Relaxed point defects in Pb4PtTi3O12 (R3c)

Each is one defect in a periodic cell, named by the atoms that it adds and removes. Nearby atoms may have rearranged, and its site needn't be the most stable one. Unless it was free, the lattice is the bulk crystal's, which may come from another functional.

Tl in place of one Pb atom (O48Pb15Pt4Ti12Tl, charge +1), loosely relaxed in r2SCAN:
80
Lattice="-5.5866 -9.6763 0 -11.1732 0 0 0 -6.4509 -9.2231" pbc="T T T"
Pt -11.176 -6.388 -9.122
Ti -13.894 -11.332 -9.015
Ti -8.355 -11.291 -9.018
Ti -5.549 -6.477 -9.024
O -15.195 -15.236 -8.221
O -12.51 -15.143 -8.064
O -6.909 -15 -8.058
O -12.536 -10.323 -8.1
O -9.801 -10.296 -8.11
O -4.171 -10.312 -8.125
O -4.12 -5.703 -8.069
O -8.564 -12.863 -8.016
O -6.975 -10.543 -8.008
O -5.722 -8.015 -7.984
Pb -11.102 -13.043 -7.931
O -14.037 -12.783 -7.868
Pb -5.494 -12.94 -7.766
Pb -2.686 -8.151 -7.752
Pb -8.503 -8.07 -7.833
O -11.165 -7.693 -7.588
Pt -5.58 -9.675 -6.842
Ti -11.15 -9.767 -6.68
Ti -8.386 -4.906 -6.729
Ti -2.719 -4.847 -6.721
O -8.361 -6.566 -5.884
O -11.148 -11.401 -5.841
O -5.402 -11.369 -5.756
O -4.168 -8.734 -5.756
O -2.475 -6.462 -5.783
O -10.033 -4.377 -5.762
O -7.13 -13.52 -5.689
O -12.602 -8.996 -5.689
O -9.794 -8.926 -5.678
O -4.309 -4.249 -5.732
O -7.005 -8.971 -5.608
Tl -11.149 -6.6 -5.566
O -7.149 -4.068 -5.591
Pb -5.577 -6.519 -5.487
Pb -13.973 -11.272 -5.44
Pb -8.32 -11.325 -5.444
Ti -8.293 -8.148 -4.479
Pt -5.613 -3.252 -4.537
Ti -13.974 -8.091 -4.426
Ti -11.183 -3.227 -4.42
O -9.916 -7.009 -3.7
O -9.651 -12.12 -3.538
O -12.538 -7.301 -3.46
O -7.048 -7.166 -3.473
O -4.198 -7.144 -3.526
O -9.72 -2.507 -3.475
O -12.528 -11.91 -3.408
O -6.938 -11.916 -3.44
O -14.12 -9.655 -3.408
O -11.399 -4.771 -3.361
O -8.487 -9.579 -3.301
O -5.622 -4.793 -3.265
Pb -5.482 -9.75 -3.24
Pb -8.331 -4.925 -3.175
Pb -2.883 -4.794 -3.212
Pb -11.101 -9.725 -3.136
Pt -11.204 -6.436 -2.259
Ti -5.567 -6.432 -2.111
Ti -8.32 -1.663 -2.095
Ti -2.762 -1.618 -2.07
O -5.56 -8.154 -1.303
O -11.01 -8.125 -1.168
O -2.784 -3.292 -1.222
O -12.66 -10.368 -1.09
O -7.025 -5.729 -1.074
O -4.2 -5.67 -1.065
O -9.793 -5.515 -1.143
O -8.284 -3.24 -1.133
O -9.887 -0.956 -1.112
O -4.312 -0.95 -1.138
Pb -5.479 -3.279 -0.968
O -1.517 -0.793 -0.957
Pb -13.862 -8.097 -0.89
O -12.571 -5.743 -0.941
Pb -11.106 -3.365 -0.927
Pb -8.374 -8.027 -0.841

Tl in place of one Pb atom (O48Pb15Pt4Ti12Tl, atomic moments summing to 0.9 μB), loosely relaxed in r2SCAN:
80
Lattice="-5.5866 -9.6763 0 -11.1732 0 0 0 -6.4509 -9.2231" pbc="T T T"
Pt -11.184 -6.437 -9.151
Ti -13.893 -11.331 -9.029
Ti -8.349 -11.3 -9.024
Ti -5.572 -6.477 -9.022
O -15.252 -15.286 -8.146
O -12.531 -15.166 -8.068
O -8.519 -12.902 -8.057
O -12.559 -10.377 -8.093
O -9.798 -10.384 -8.095
O -4.181 -10.334 -8.119
O -4.146 -5.676 -8.078
O -6.942 -15.143 -8.012
O -14.028 -12.837 -7.958
O -6.986 -10.551 -8.012
O -5.711 -8.013 -7.994
Pb -11.058 -13.025 -7.882
O -11.148 -7.946 -7.852
Pb -8.507 -8.05 -7.779
Pb -5.513 -12.964 -7.729
Pb -2.714 -8.16 -7.739
Pt -5.6 -9.668 -6.849
Ti -11.154 -9.72 -6.701
Ti -8.358 -4.866 -6.706
Ti -2.731 -4.874 -6.714
O -11.169 -11.35 -5.82
O -4.195 -8.758 -5.756
O -8.356 -6.519 -5.834
O -9.882 -4.132 -5.759
O -4.299 -4.144 -5.783
O -7.074 -13.578 -5.711
O -5.454 -11.337 -5.747
O -12.625 -8.946 -5.722
O -9.769 -8.924 -5.705
O -2.741 -6.459 -5.738
O -7.025 -8.942 -5.627
Tl -11.112 -6.52 -5.623
O -7.085 -4.034 -5.639
Pb -5.505 -6.552 -5.475
Pb -14.019 -11.273 -5.434
Pb -8.297 -11.29 -5.432
Pt -5.599 -3.227 -4.544
Ti -13.938 -8.075 -4.411
Ti -8.33 -8.096 -4.428
Ti -11.161 -3.243 -4.411
O -9.669 -12.087 -3.518
O -6.998 -7.171 -3.467
O -4.216 -7.193 -3.471
O -9.792 -7.122 -3.519
O -9.736 -2.458 -3.457
O -12.54 -11.939 -3.4
O -6.949 -11.949 -3.444
O -14.1 -9.681 -3.446
O -12.58 -7.324 -3.395
O -11.317 -4.782 -3.378
Pb -5.469 -9.753 -3.264
O -8.457 -9.615 -3.336
O -5.578 -4.795 -3.297
Pb -2.883 -4.794 -3.174
Pb -11.105 -9.721 -3.113
Pb -8.306 -4.932 -3.134
Pt -11.19 -6.44 -2.252
Ti -5.565 -6.464 -2.118
Ti -8.315 -1.657 -2.108
Ti -2.768 -1.616 -2.101
O -5.584 -8.115 -1.219
O -9.791 -5.518 -1.153
O -2.824 -3.281 -1.219
O -9.881 -0.906 -1.162
O -12.648 -10.357 -1.107
O -11.037 -8.105 -1.145
O -7.04 -5.691 -1.117
O -4.216 -5.64 -1.085
O -8.32 -3.229 -1.13
O -4.303 -0.912 -1.146
O -12.618 -5.693 -1.042
Pb -5.452 -3.301 -0.967
O -1.503 -0.804 -1.011
Pb -11.079 -3.322 -0.873
Pb -13.883 -8.094 -0.829
Pb -8.416 -8.038 -0.83
